Relaxed structures from a DFT study of O3 adsorbed on Rh(111) precovered with 1.9 (EtCp) per nm²

They can include metastable forms and reference structures, such as a clean host or a free molecule. Learned potentials proposed many of the starting structures, and made any amorphous part.

A slab (C21H27O3Rh100), relaxed in rev-vdW-DF2 with the first 50 atoms held:
151
Lattice="13.4753 0 0 -6.7377 11.67 0 0 0 25" pbc="T T F"
Rh 0 1.556 6
Rh 2.695 1.556 6
Rh 5.39 1.556 6
Rh 8.085 1.556 6
Rh 10.78 1.556 6
Rh -1.347 3.89 6
Rh 1.348 3.89 6
Rh 4.043 3.89 6
Rh 6.738 3.89 6
Rh 9.433 3.89 6
Rh -2.695 6.224 6
Rh 0 6.224 6
Rh 2.695 6.224 6
Rh 5.39 6.224 6
Rh 8.085 6.224 6
Rh -4.043 8.558 6
Rh -1.347 8.558 6
Rh 1.348 8.558 6
Rh 4.043 8.558 6
Rh 6.738 8.558 6
Rh -5.39 10.892 6
Rh -2.695 10.892 6
Rh 0 10.892 6
Rh 2.695 10.892 6
Rh 5.39 10.892 6
Rh 1.348 0.778 8.2
Rh 4.043 0.778 8.2
Rh 6.738 0.778 8.2
Rh 9.433 0.778 8.2
Rh 12.128 0.778 8.2
Rh 0 3.112 8.2
Rh 2.695 3.112 8.2
Rh 5.39 3.112 8.2
Rh 8.085 3.112 8.2
Rh 10.78 3.112 8.2
Rh -1.347 5.446 8.2
Rh 1.348 5.446 8.2
Rh 4.043 5.446 8.2
Rh 6.738 5.446 8.2
Rh 9.433 5.446 8.2
Rh -2.695 7.78 8.2
Rh 0 7.78 8.2
Rh 2.695 7.78 8.2
Rh 5.39 7.78 8.2
Rh 8.085 7.78 8.2
Rh -4.043 10.114 8.2
Rh -1.347 10.114 8.2
Rh 1.348 10.114 8.2
Rh 4.043 10.114 8.2
Rh 6.738 10.114 8.2
Rh 1.345 2.325 10.309
Rh 5.38 0.002 10.377
Rh 10.783 0.008 10.379
Rh 13.466 0.002 10.388
Rh -1.351 2.344 10.423
Rh 4.036 2.348 10.386
Rh 6.737 2.337 10.375
Rh 9.45 2.324 10.375
Rh -2.674 4.659 10.376
Rh 0.016 4.658 10.361
Rh 2.706 4.658 10.374
Rh 5.39 4.669 10.371
Rh 8.084 4.663 10.364
Rh -4.041 7.009 10.36
Rh -1.326 7.001 10.384
Rh 1.341 6.988 10.391
Rh 4.047 7.005 10.366
Rh 6.724 7.001 10.363
Rh -5.38 9.338 10.351
Rh -2.69 9.334 10.373
Rh -0.01 9.331 10.364
Rh 2.692 9.338 10.364
Rh 5.391 9.353 10.366
Rh -4.027 11.665 10.393
Rh 1.349 11.664 10.369
Rh 5.383 1.548 12.51
Rh 0.018 1.566 12.542
Rh 8.067 1.571 12.511
Rh 1.378 3.876 12.534
Rh 9.411 3.898 12.519
Rh -2.744 6.221 12.489
Rh 2.678 6.238 12.506
Rh 8.093 6.244 12.502
Rh 1.359 8.564 12.516
Rh 4.038 8.558 12.498
Rh 6.741 8.565 12.504
Rh -5.398 10.863 12.498
Rh 0.022 10.9 12.507
Rh 2.704 1.543 12.581
Rh -1.382 3.946 12.628
Rh 6.744 3.891 12.621
Rh 0.001 6.2 12.625
Rh -1.341 8.542 12.641
Rh -4.068 8.553 12.638
Rh 2.671 10.892 12.625
Rh 10.763 1.568 12.743
Rh 4.07 3.911 12.731
Rh 5.395 6.256 12.672
Rh -2.693 10.892 12.723
Rh 5.393 10.888 12.679
O 1.353 2.338 13.833
O -1.087 4.505 14.496
O -0.24 5.624 14.501
C 6.227 4.263 14.646
C -2.188 8.168 14.63
H 4.632 1.547 14.739
C 3.917 4.774 14.747
C 6.067 5.731 14.668
C 4.664 6.046 14.704
C -3.538 8.794 14.683
C -1.177 9.185 14.69
C -3.274 10.262 14.726
C -1.855 10.492 14.731
C 4.535 10.567 14.684
C 3.191 11.182 14.653
C 5.524 11.609 14.713
C 10.137 0.981 14.789
C 11.553 1.233 14.753
C 4.863 3.69 14.787
H 9.591 3.844 14.882
H 7.073 8.836 14.891
H 8.149 1.769 15.027
H 6.852 6.393 15.031
H -2.018 7.143 14.971
H 4.703 9.55 15.043
H 12.032 2.137 15.133
H 2.897 4.713 15.131
H 4.241 6.976 15.087
H -0.167 9.03 15.076
H -3.996 10.968 15.142
H -1.369 11.376 15.143
H 6.539 11.501 15.095
H 7.04 3.812 15.223
H 2.375 10.712 15.219
H 8.869 7.099 15.434
C 9.13 1.812 15.549
C 4.667 2.365 15.49
C -4.489 8.167 15.695
H 2.503 2.387 15.772
C 9.529 3.256 15.822
C 7.626 8.833 15.854
H 5.574 2.175 16.094
H 7.722 9.879 16.183
H 10.514 3.328 16.304
C 3.421 2.273 16.367
H 8.97 1.291 16.515
H 8.796 3.749 16.478
H 7.014 8.306 16.602
H -3.973 8.181 16.677
H 3.383 1.292 16.866
H 3.429 3.049 17.148

A slab (C21H27O3Rh100), relaxed in rev-vdW-DF2 with the first 50 atoms held:
151
Lattice="13.4753 0 0 -6.7377 11.67 0 0 0 25" pbc="T T F"
Rh 0 1.556 6
Rh 2.695 1.556 6
Rh 5.39 1.556 6
Rh 8.085 1.556 6
Rh 10.78 1.556 6
Rh -1.347 3.89 6
Rh 1.348 3.89 6
Rh 4.043 3.89 6
Rh 6.738 3.89 6
Rh 9.433 3.89 6
Rh -2.695 6.224 6
Rh 0 6.224 6
Rh 2.695 6.224 6
Rh 5.39 6.224 6
Rh 8.085 6.224 6
Rh -4.043 8.558 6
Rh -1.347 8.558 6
Rh 1.348 8.558 6
Rh 4.043 8.558 6
Rh 6.738 8.558 6
Rh -5.39 10.892 6
Rh -2.695 10.892 6
Rh 0 10.892 6
Rh 2.695 10.892 6
Rh 5.39 10.892 6
Rh 1.348 0.778 8.2
Rh 4.043 0.778 8.2
Rh 6.738 0.778 8.2
Rh 9.433 0.778 8.2
Rh 12.128 0.778 8.2
Rh 0 3.112 8.2
Rh 2.695 3.112 8.2
Rh 5.39 3.112 8.2
Rh 8.085 3.112 8.2
Rh 10.78 3.112 8.2
Rh -1.347 5.446 8.2
Rh 1.348 5.446 8.2
Rh 4.043 5.446 8.2
Rh 6.738 5.446 8.2
Rh 9.433 5.446 8.2
Rh -2.695 7.78 8.2
Rh 0 7.78 8.2
Rh 2.695 7.78 8.2
Rh 5.39 7.78 8.2
Rh 8.085 7.78 8.2
Rh -4.043 10.114 8.2
Rh -1.347 10.114 8.2
Rh 1.348 10.114 8.2
Rh 4.043 10.114 8.2
Rh 6.738 10.114 8.2
Rh 1.352 7.009 10.341
Rh -0.012 9.334 10.343
Rh 2.69 0.021 10.385
Rh 5.388 0.01 10.364
Rh 10.78 0.001 10.377
Rh 13.466 0.008 10.391
Rh 1.361 2.328 10.353
Rh 4.04 2.337 10.373
Rh 6.741 2.334 10.366
Rh 9.443 2.339 10.372
Rh 12.12 2.331 10.361
Rh -2.686 4.669 10.381
Rh 0.001 4.69 10.365
Rh 2.701 4.67 10.422
Rh 5.381 4.664 10.361
Rh 8.083 4.676 10.383
Rh -4.038 6.995 10.377
Rh -1.341 6.986 10.397
Rh 4.022 6.994 10.392
Rh 6.75 6.99 10.38
Rh -5.384 9.338 10.364
Rh -2.707 9.332 10.358
Rh 5.395 9.344 10.372
Rh 2.701 9.355 10.367
Rh 1.36 11.667 10.359
Rh 8.062 1.562 12.496
Rh 1.329 3.848 12.524
Rh 6.748 3.9 12.514
Rh 9.437 3.877 12.499
Rh 5.39 6.227 12.52
Rh 4.034 8.54 12.511
Rh -1.335 8.577 12.502
Rh 1.331 8.601 12.488
Rh 6.721 8.568 12.51
Rh -5.406 10.887 12.524
Rh -2.693 10.855 12.507
Rh -0.007 10.876 12.503
Rh 5.406 1.522 12.58
Rh 0.023 1.553 12.563
Rh -1.353 3.881 12.573
Rh 2.668 6.219 12.627
Rh 0.033 6.253 12.621
Rh -4.049 8.565 12.61
Rh 5.383 10.886 12.624
Rh 10.743 1.543 12.684
Rh 4.048 3.884 12.652
Rh -2.684 6.212 12.657
Rh 2.679 10.868 12.733
Rh 2.738 1.508 12.773
Rh 8.063 6.23 12.759
O -0.021 3.124 13.849
O 0.63 6.259 14.491
O 2.033 6.272 14.495
C 5.017 1.714 14.635
C 4.964 3.181 14.65
C -3.998 7.957 14.636
C 9.25 0.028 14.744
C 11.387 1.004 14.696
C 9.985 1.305 14.714
C 3.593 3.605 14.723
C -3.225 5.718 14.711
C -2.802 7.089 14.665
C 4.829 11.206 14.656
C 3.615 1.237 14.801
C 2.761 2.389 14.788
C 8.774 5.701 14.761
C 8.296 7.06 14.781
C 3.465 10.618 14.778
H 5.539 6.178 14.864
H 3.659 8.464 14.897
H -5.409 11.142 14.906
H 12.165 1.685 15.043
H 5.812 3.797 14.956
H -1.824 7.434 15.008
H 6.658 8.438 14.978
H 1.156 8.979 15.013
H -2.909 10.784 15.042
H 9.555 2.235 15.092
H 3.246 4.561 15.118
H -2.61 4.899 15.087
H 1.495 11.623 15.132
H 5.826 1.191 15.159
H 1.742 2.419 15.174
H 8.226 4.852 15.175
H -3.987 8.891 15.207
H 5.645 10.754 15.235
C 7.082 7.567 15.526
C 3.257 9.309 15.5
C -3.391 11.636 15.567
C 5.984 6.555 15.81
C -4.856 11.332 15.85
C 1.818 9.012 15.9
H 1.385 0.501 16.36
H 6.362 5.69 16.377
H 5.169 7.01 16.391
H 1.743 8.035 16.392
H 3.894 9.343 16.407
H 3.891 0.062 16.528
H 7.453 7.979 16.487
H -4.959 10.441 16.487
H 1.428 9.783 16.583

A slab (C21H27O3Rh100), relaxed in rev-vdW-DF2 with the first 50 atoms held:
151
Lattice="13.4753 0 0 -6.7377 11.67 0 0 0 25" pbc="T T F"
Rh 0 1.556 6
Rh 2.695 1.556 6
Rh 5.39 1.556 6
Rh 8.085 1.556 6
Rh 10.78 1.556 6
Rh -1.347 3.89 6
Rh 1.348 3.89 6
Rh 4.043 3.89 6
Rh 6.738 3.89 6
Rh 9.433 3.89 6
Rh -2.695 6.224 6
Rh 0 6.224 6
Rh 2.695 6.224 6
Rh 5.39 6.224 6
Rh 8.085 6.224 6
Rh -4.043 8.558 6
Rh -1.347 8.558 6
Rh 1.348 8.558 6
Rh 4.043 8.558 6
Rh 6.738 8.558 6
Rh -5.39 10.892 6
Rh -2.695 10.892 6
Rh 0 10.892 6
Rh 2.695 10.892 6
Rh 5.39 10.892 6
Rh 1.348 0.778 8.2
Rh 4.043 0.778 8.2
Rh 6.738 0.778 8.2
Rh 9.433 0.778 8.2
Rh 12.128 0.778 8.2
Rh 0 3.112 8.2
Rh 2.695 3.112 8.2
Rh 5.39 3.112 8.2
Rh 8.085 3.112 8.2
Rh 10.78 3.112 8.2
Rh -1.347 5.446 8.2
Rh 1.348 5.446 8.2
Rh 4.043 5.446 8.2
Rh 6.738 5.446 8.2
Rh 9.433 5.446 8.2
Rh -2.695 7.78 8.2
Rh 0 7.78 8.2
Rh 2.695 7.78 8.2
Rh 5.39 7.78 8.2
Rh 8.085 7.78 8.2
Rh -4.043 10.114 8.2
Rh -1.347 10.114 8.2
Rh 1.348 10.114 8.2
Rh 4.043 10.114 8.2
Rh 6.738 10.114 8.2
Rh 1.346 2.325 10.311
Rh 5.382 0.002 10.378
Rh 10.78 0.006 10.374
Rh 13.47 0 10.383
Rh -1.348 2.343 10.422
Rh 4.036 2.342 10.38
Rh 6.741 2.337 10.374
Rh 9.446 2.324 10.365
Rh -2.675 4.657 10.372
Rh 0.013 4.658 10.364
Rh 2.705 4.659 10.376
Rh 5.39 4.67 10.365
Rh 8.083 4.663 10.363
Rh -4.047 7.014 10.366
Rh -1.33 7.001 10.385
Rh 1.336 6.987 10.395
Rh 4.046 7.005 10.372
Rh 6.719 6.999 10.369
Rh -5.377 9.33 10.364
Rh -2.695 9.335 10.372
Rh -0.006 9.334 10.358
Rh 2.689 9.343 10.378
Rh 5.39 9.349 10.364
Rh -4.031 11.666 10.387
Rh 1.354 11.658 10.375
Rh 5.386 1.545 12.509
Rh 8.067 1.575 12.506
Rh 1.374 3.88 12.534
Rh 9.41 3.893 12.508
Rh -2.747 6.219 12.485
Rh 2.671 6.24 12.507
Rh 8.08 6.24 12.499
Rh 1.337 8.564 12.526
Rh 4.036 8.553 12.506
Rh 6.724 8.566 12.511
Rh -5.41 10.861 12.5
Rh 0.012 10.899 12.508
Rh 0.024 1.557 12.56
Rh 2.711 1.55 12.582
Rh 6.752 3.898 12.623
Rh -1.379 3.95 12.639
Rh -0.013 6.212 12.649
Rh -1.344 8.562 12.575
Rh 5.398 10.893 12.608
Rh 10.781 1.567 12.684
Rh 4.068 3.905 12.675
Rh 5.39 6.253 12.701
Rh -4.05 8.545 12.731
Rh -2.696 10.904 12.7
Rh 2.679 10.879 12.708
O 1.366 2.339 13.837
O -1.053 4.464 14.51
O -0.297 5.648 14.518
C -1.793 8.802 14.629
C 11.466 0.985 14.686
C 10.062 1.272 14.729
C 4.917 3.611 14.68
C 6.277 4.211 14.669
C 3.922 4.647 14.712
C 6.04 5.682 14.693
C 4.627 5.944 14.723
C -3.16 8.232 14.741
C -1.947 10.268 14.691
C -3.346 10.595 14.744
C 3.569 10.601 14.69
C 4.937 11.182 14.662
C 2.594 11.659 14.733
C -4.098 9.324 14.761
H -2.85 6.092 14.887
H 4.745 2.596 15.046
H -1.15 10.928 15.04
H 12.234 1.671 15.053
H 9.641 2.195 15.126
H 2.906 4.521 15.091
H 6.788 6.372 15.09
H 4.171 6.851 15.123
H -0.958 8.309 15.14
H 3.385 9.594 15.074
H -3.754 11.524 15.149
H 1.589 11.558 15.147
H -5.098 9.245 15.191
H 8.322 4.058 15.318
H 8.993 6.646 15.295
H 6.118 9.514 15.32
H 6.971 11.07 15.325
H 7.406 2.544 15.397
C -3.414 6.899 15.398
C 7.338 3.63 15.585
C 6.005 10.588 15.56
C -3.01 6.901 16.88
H -1.929 7.065 16.994
C 7.042 3.887 17.07
C 5.684 10.764 17.052
H 12.334 0.159 17.314
H 7.012 4.965 17.289
H -3.251 5.931 17.339
H 4.735 10.272 17.315
H 6.071 3.459 17.361
H -3.542 7.689 17.434
H 7.818 3.435 17.706
H 6.478 10.326 17.676

A slab (C21H27O3Rh100), relaxed in rev-vdW-DF2 with the first 50 atoms held:
151
Lattice="13.4753 0 0 -6.7377 11.67 0 0 0 25" pbc="T T F"
Rh 0 1.556 6
Rh 2.695 1.556 6
Rh 5.39 1.556 6
Rh 8.085 1.556 6
Rh 10.78 1.556 6
Rh -1.347 3.89 6
Rh 1.348 3.89 6
Rh 4.043 3.89 6
Rh 6.738 3.89 6
Rh 9.433 3.89 6
Rh -2.695 6.224 6
Rh 0 6.224 6
Rh 2.695 6.224 6
Rh 5.39 6.224 6
Rh 8.085 6.224 6
Rh -4.043 8.558 6
Rh -1.347 8.558 6
Rh 1.348 8.558 6
Rh 4.043 8.558 6
Rh 6.738 8.558 6
Rh -5.39 10.892 6
Rh -2.695 10.892 6
Rh 0 10.892 6
Rh 2.695 10.892 6
Rh 5.39 10.892 6
Rh 1.348 0.778 8.2
Rh 4.043 0.778 8.2
Rh 6.738 0.778 8.2
Rh 9.433 0.778 8.2
Rh 12.128 0.778 8.2
Rh 0 3.112 8.2
Rh 2.695 3.112 8.2
Rh 5.39 3.112 8.2
Rh 8.085 3.112 8.2
Rh 10.78 3.112 8.2
Rh -1.347 5.446 8.2
Rh 1.348 5.446 8.2
Rh 4.043 5.446 8.2
Rh 6.738 5.446 8.2
Rh 9.433 5.446 8.2
Rh -2.695 7.78 8.2
Rh 0 7.78 8.2
Rh 2.695 7.78 8.2
Rh 5.39 7.78 8.2
Rh 8.085 7.78 8.2
Rh -4.043 10.114 8.2
Rh -1.347 10.114 8.2
Rh 1.348 10.114 8.2
Rh 4.043 10.114 8.2
Rh 6.738 10.114 8.2
Rh 1.344 2.326 10.31
Rh 5.379 0.004 10.381
Rh 10.783 0.006 10.378
Rh 13.468 0.001 10.386
Rh -1.352 2.343 10.421
Rh 4.038 2.349 10.388
Rh 6.739 2.345 10.387
Rh 9.451 2.321 10.377
Rh -2.675 4.658 10.375
Rh 0.013 4.658 10.361
Rh 2.706 4.657 10.378
Rh 5.393 4.664 10.366
Rh 8.081 4.657 10.376
Rh -4.041 7.008 10.361
Rh -1.326 7.003 10.388
Rh 1.338 6.987 10.392
Rh 4.041 7.006 10.36
Rh 6.731 7 10.352
Rh -5.38 9.338 10.35
Rh -2.689 9.335 10.373
Rh -0.008 9.333 10.364
Rh 2.69 9.339 10.365
Rh 5.391 9.35 10.365
Rh -4.028 11.668 10.388
Rh 1.35 11.666 10.368
Rh 5.386 1.548 12.512
Rh 0.014 1.562 12.537
Rh 8.073 1.564 12.511
Rh 1.372 3.88 12.54
Rh 9.417 3.889 12.521
Rh -2.741 6.222 12.488
Rh 2.674 6.237 12.512
Rh 8.098 6.24 12.503
Rh 4.037 8.544 12.502
Rh 1.357 8.561 12.518
Rh 6.745 8.553 12.503
Rh -5.395 10.862 12.494
Rh 0.024 10.901 12.506
Rh 2.708 1.545 12.579
Rh -1.387 3.942 12.63
Rh -0.006 6.2 12.631
Rh 5.392 6.257 12.564
Rh -4.063 8.547 12.636
Rh 2.675 10.885 12.625
Rh 4.055 3.916 12.728
Rh 6.737 3.899 12.721
Rh -1.34 8.552 12.652
Rh -2.697 10.9 12.715
Rh 5.401 10.876 12.667
Rh 10.767 1.556 12.751
O 1.34 2.333 13.823
O -1.102 4.5 14.498
O -0.261 5.624 14.506
C 5.394 5.827 14.612
C -2.158 8.215 14.643
C 3.231 11.134 14.649
C 6.554 4.914 14.687
C 4.198 4.97 14.691
C -3.532 8.789 14.682
C -1.188 9.272 14.694
C -3.325 10.265 14.717
C 4.578 10.527 14.672
C -1.916 10.555 14.727
C 5.56 11.577 14.704
C 10.171 0.932 14.795
C 11.583 1.197 14.754
C 4.591 3.59 14.813
C 6.074 3.563 14.764
H 9.533 3.758 14.852
H 7.076 8.717 14.865
H 7.531 5.24 15.047
H 3.229 5.343 15.038
H -1.95 7.201 14.998
H 4.752 9.508 15.024
H 8.175 1.619 15.073
H 12.055 2.102 15.142
H 5.417 6.79 15.133
H -0.173 9.159 15.081
H -4.08 10.947 15.115
H -1.47 11.462 15.136
H 6.58 11.472 15.077
H 6.629 2.742 15.216
H 2.422 10.656 15.218
H 4.033 1.565 15.268
H 8.923 7.054 15.403
H 2.751 2.746 15.513
C 9.159 1.731 15.573
C 3.831 2.584 15.639
C -4.471 8.12 15.679
C 9.486 3.197 15.81
C 7.619 8.73 15.833
H 7.666 9.775 16.173
H 10.463 3.327 16.298
H 8.721 3.67 16.443
H 9.05 1.222 16.553
H 7.024 8.167 16.569
H -3.963 8.141 16.666
C 4.21 2.687 17.125
H 5.28 2.484 17.288
H 3.995 3.693 17.517
H 3.635 1.961 17.719

A slab (C21H27O3Rh100), relaxed in rev-vdW-DF2 with the first 50 atoms held:
151
Lattice="13.4753 0 0 -6.7377 11.67 0 0 0 27.5" pbc="T T F"
Rh 0 1.556 6
Rh 2.695 1.556 6
Rh 5.39 1.556 6
Rh 8.085 1.556 6
Rh 10.78 1.556 6
Rh -1.347 3.89 6
Rh 1.348 3.89 6
Rh 4.043 3.89 6
Rh 6.738 3.89 6
Rh 9.433 3.89 6
Rh -2.695 6.224 6
Rh 0 6.224 6
Rh 2.695 6.224 6
Rh 5.39 6.224 6
Rh 8.085 6.224 6
Rh -4.043 8.558 6
Rh -1.347 8.558 6
Rh 1.348 8.558 6
Rh 4.043 8.558 6
Rh 6.738 8.558 6
Rh -5.39 10.892 6
Rh -2.695 10.892 6
Rh 0 10.892 6
Rh 2.695 10.892 6
Rh 5.39 10.892 6
Rh 1.348 0.778 8.2
Rh 4.043 0.778 8.2
Rh 6.738 0.778 8.2
Rh 9.433 0.778 8.2
Rh 12.128 0.778 8.2
Rh 0 3.112 8.2
Rh 2.695 3.112 8.2
Rh 5.39 3.112 8.2
Rh 8.085 3.112 8.2
Rh 10.78 3.112 8.2
Rh -1.347 5.446 8.2
Rh 1.348 5.446 8.2
Rh 4.043 5.446 8.2
Rh 6.738 5.446 8.2
Rh 9.433 5.446 8.2
Rh -2.695 7.78 8.2
Rh 0 7.78 8.2
Rh 2.695 7.78 8.2
Rh 5.39 7.78 8.2
Rh 8.085 7.78 8.2
Rh -4.043 10.114 8.2
Rh -1.347 10.114 8.2
Rh 1.348 10.114 8.2
Rh 4.043 10.114 8.2
Rh 6.738 10.114 8.2
Rh 5.393 0.001 10.353
Rh 8.092 0.007 10.353
Rh -1.34 2.333 10.368
Rh 1.338 2.337 10.366
Rh 4.034 2.334 10.353
Rh 9.439 2.342 10.37
Rh 6.74 2.356 10.378
Rh -0.001 4.685 10.385
Rh 2.695 4.677 10.369
Rh 5.402 4.666 10.368
Rh 8.083 4.67 10.376
Rh 10.774 4.665 10.366
Rh -1.34 6.987 10.375
Rh 1.346 6.999 10.376
Rh 4.044 6.998 10.374
Rh 6.746 7.004 10.378
Rh 9.423 6.998 10.376
Rh -5.396 9.346 10.365
Rh -2.691 9.327 10.355
Rh 0.015 9.323 10.366
Rh 2.689 9.33 10.364
Rh 5.385 9.343 10.379
Rh -4.056 11.663 10.37
Rh 4.061 11.661 10.379
Rh 6.736 11.668 10.377
Rh 5.374 1.545 12.524
Rh 8.074 1.529 12.511
Rh 2.719 1.566 12.51
Rh 10.762 1.565 12.515
Rh -1.36 3.887 12.526
Rh 1.349 3.869 12.515
Rh 4.037 3.878 12.514
Rh -2.684 6.234 12.508
Rh 5.367 6.228 12.51
Rh 6.735 8.55 12.505
Rh -4.029 8.57 12.51
Rh -1.37 8.575 12.507
Rh 4.052 8.57 12.51
Rh -2.68 10.886 12.516
Rh -0.005 10.905 12.511
Rh 2.683 10.897 12.518
Rh -0.002 1.567 12.612
Rh 9.431 3.879 12.607
Rh 2.695 6.201 12.609
Rh 6.727 3.872 12.739
Rh 8.088 6.241 12.688
Rh 1.352 8.575 12.669
Rh -5.372 10.89 12.678
Rh 5.372 10.898 12.748
Rh -0.011 6.215 12.756
C 0.044 0.974 14.642
C 8.938 4.192 14.641
C 2.188 6.497 14.638
C 1.23 0.092 14.678
C 8.781 5.662 14.678
C 7.379 5.981 14.72
C 2.103 7.969 14.662
C 0.721 8.363 14.712
C -5.948 10.395 14.717
C 12.33 0.091 14.79
C 7.569 3.621 14.774
C 6.628 4.71 14.758
C 0.792 5.993 14.787
C -0.091 7.131 14.754
C 6.05 10.397 14.763
H 7.891 1.497 14.885
H 10.682 1.467 14.932
H 5.35 1.806 14.871
H -1.388 4.062 14.851
H 2.82 10.881 14.904
H 2.201 0.434 15.04
H 9.57 6.323 15.046
H 2.929 8.592 15.007
H 1.115 3.897 15.113
H 6.965 6.909 15.122
H 0.359 9.312 15.112
H -5.353 9.569 15.11
H 0.063 1.908 15.212
H 9.749 3.731 15.218
H 5.618 4.649 15.167
H 2.986 5.998 15.203
H -1.103 7.13 15.164
H 5.49 9.557 15.179
C 11.116 0.617 15.51
C 7.392 2.299 15.477
C 0.554 4.732 15.582
C 5.963 1.886 15.794
C -0.897 4.335 15.811
C 3.292 11.274 15.83
H 5.943 0.903 16.287
H -1.48 5.156 16.257
H 9.239 0.068 16.437
H 7.978 2.359 16.417
H 3.691 10.422 16.402
H 11.476 1.071 16.456
H 5.466 2.612 16.456
H -0.973 3.473 16.491
H 1.043 4.895 16.564
O -0.956 1.826 18.545
O 10.317 2.063 18.751
O 11.479 1.938 19.334

A slab (C21H27O3Rh100), relaxed in rev-vdW-DF2 with the first 50 atoms held:
151
Lattice="13.4753 0 0 -6.7377 11.67 0 0 0 27.5" pbc="T T F"
Rh 0 1.556 6
Rh 2.695 1.556 6
Rh 5.39 1.556 6
Rh 8.085 1.556 6
Rh 10.78 1.556 6
Rh -1.347 3.89 6
Rh 1.348 3.89 6
Rh 4.043 3.89 6
Rh 6.738 3.89 6
Rh 9.433 3.89 6
Rh -2.695 6.224 6
Rh 0 6.224 6
Rh 2.695 6.224 6
Rh 5.39 6.224 6
Rh 8.085 6.224 6
Rh -4.043 8.558 6
Rh -1.347 8.558 6
Rh 1.348 8.558 6
Rh 4.043 8.558 6
Rh 6.738 8.558 6
Rh -5.39 10.892 6
Rh -2.695 10.892 6
Rh 0 10.892 6
Rh 2.695 10.892 6
Rh 5.39 10.892 6
Rh 1.348 0.778 8.2
Rh 4.043 0.778 8.2
Rh 6.738 0.778 8.2
Rh 9.433 0.778 8.2
Rh 12.128 0.778 8.2
Rh 0 3.112 8.2
Rh 2.695 3.112 8.2
Rh 5.39 3.112 8.2
Rh 8.085 3.112 8.2
Rh 10.78 3.112 8.2
Rh -1.347 5.446 8.2
Rh 1.348 5.446 8.2
Rh 4.043 5.446 8.2
Rh 6.738 5.446 8.2
Rh 9.433 5.446 8.2
Rh -2.695 7.78 8.2
Rh 0 7.78 8.2
Rh 2.695 7.78 8.2
Rh 5.39 7.78 8.2
Rh 8.085 7.78 8.2
Rh -4.043 10.114 8.2
Rh -1.347 10.114 8.2
Rh 1.348 10.114 8.2
Rh 4.043 10.114 8.2
Rh 6.738 10.114 8.2
Rh 5.393 0.001 10.353
Rh 8.092 0.007 10.355
Rh -1.34 2.333 10.368
Rh 1.339 2.337 10.366
Rh 4.034 2.334 10.353
Rh 9.439 2.341 10.372
Rh 6.74 2.356 10.378
Rh -0.002 4.685 10.385
Rh 2.695 4.677 10.369
Rh 5.402 4.665 10.367
Rh 8.083 4.67 10.376
Rh 10.774 4.664 10.366
Rh -1.341 6.987 10.375
Rh 1.346 6.999 10.375
Rh 4.043 6.998 10.373
Rh 6.747 7.004 10.378
Rh 9.422 6.997 10.376
Rh -5.396 9.346 10.365
Rh -2.691 9.326 10.355
Rh 0.015 9.323 10.367
Rh 2.689 9.33 10.364
Rh 5.384 9.343 10.379
Rh -4.056 11.663 10.37
Rh 4.061 11.66 10.38
Rh 6.736 11.668 10.376
Rh 5.373 1.545 12.523
Rh 8.073 1.528 12.515
Rh 2.72 1.566 12.51
Rh 10.764 1.566 12.515
Rh -1.359 3.887 12.526
Rh 1.348 3.868 12.515
Rh 4.038 3.878 12.515
Rh -2.685 6.234 12.509
Rh 5.366 6.228 12.509
Rh 6.736 8.549 12.505
Rh -4.029 8.57 12.511
Rh -1.37 8.574 12.507
Rh 4.052 8.57 12.509
Rh -2.68 10.885 12.516
Rh -0.005 10.904 12.511
Rh 2.683 10.896 12.519
Rh -0.001 1.566 12.61
Rh 9.433 3.88 12.61
Rh 2.694 6.202 12.609
Rh 6.727 3.874 12.731
Rh 8.087 6.24 12.689
Rh 1.352 8.574 12.67
Rh -5.371 10.89 12.676
Rh 5.374 10.898 12.748
Rh -0.013 6.214 12.753
C 0.048 0.971 14.638
C 8.937 4.191 14.646
C 2.182 6.491 14.639
C 1.234 0.09 14.675
C 8.773 5.66 14.684
C 7.37 5.972 14.722
C 2.098 7.963 14.664
C 0.716 8.358 14.714
C -5.943 10.393 14.717
C 12.334 0.088 14.785
H 7.881 1.485 14.834
C 7.571 3.613 14.772
H -1.415 4.076 14.847
C 6.625 4.697 14.757
C 0.786 5.987 14.787
C -0.096 7.126 14.754
C 6.056 10.393 14.762
H 10.694 1.471 14.932
H 5.333 1.835 14.87
H 2.811 10.9 14.895
H 2.205 0.433 15.038
H 2.924 8.586 15.009
H 1.087 3.885 15.085
H 9.557 6.323 15.056
H 6.951 6.897 15.123
H 0.353 9.307 15.113
H -5.347 9.566 15.108
H 0.065 1.905 15.208
H 9.744 3.733 15.231
H 5.614 4.63 15.163
H 2.98 5.991 15.203
H -1.108 7.125 15.161
H 5.496 9.553 15.178
C 11.12 0.616 15.507
C 7.395 2.281 15.451
C 0.539 4.721 15.571
C 5.968 1.872 15.781
C -0.916 4.342 15.805
C 3.287 11.283 15.825
H 5.947 0.871 16.236
H -1.487 5.17 16.253
H 9.239 0.084 16.432
H 7.997 2.319 16.381
H 3.676 10.421 16.389
H 11.475 1.072 16.452
H 5.498 2.577 16.484
H -1.008 3.483 16.485
H 1.037 4.863 16.551
O 9.822 2.898 17.921
O 11.604 2.152 19.032
O 10.412 2.677 19.078
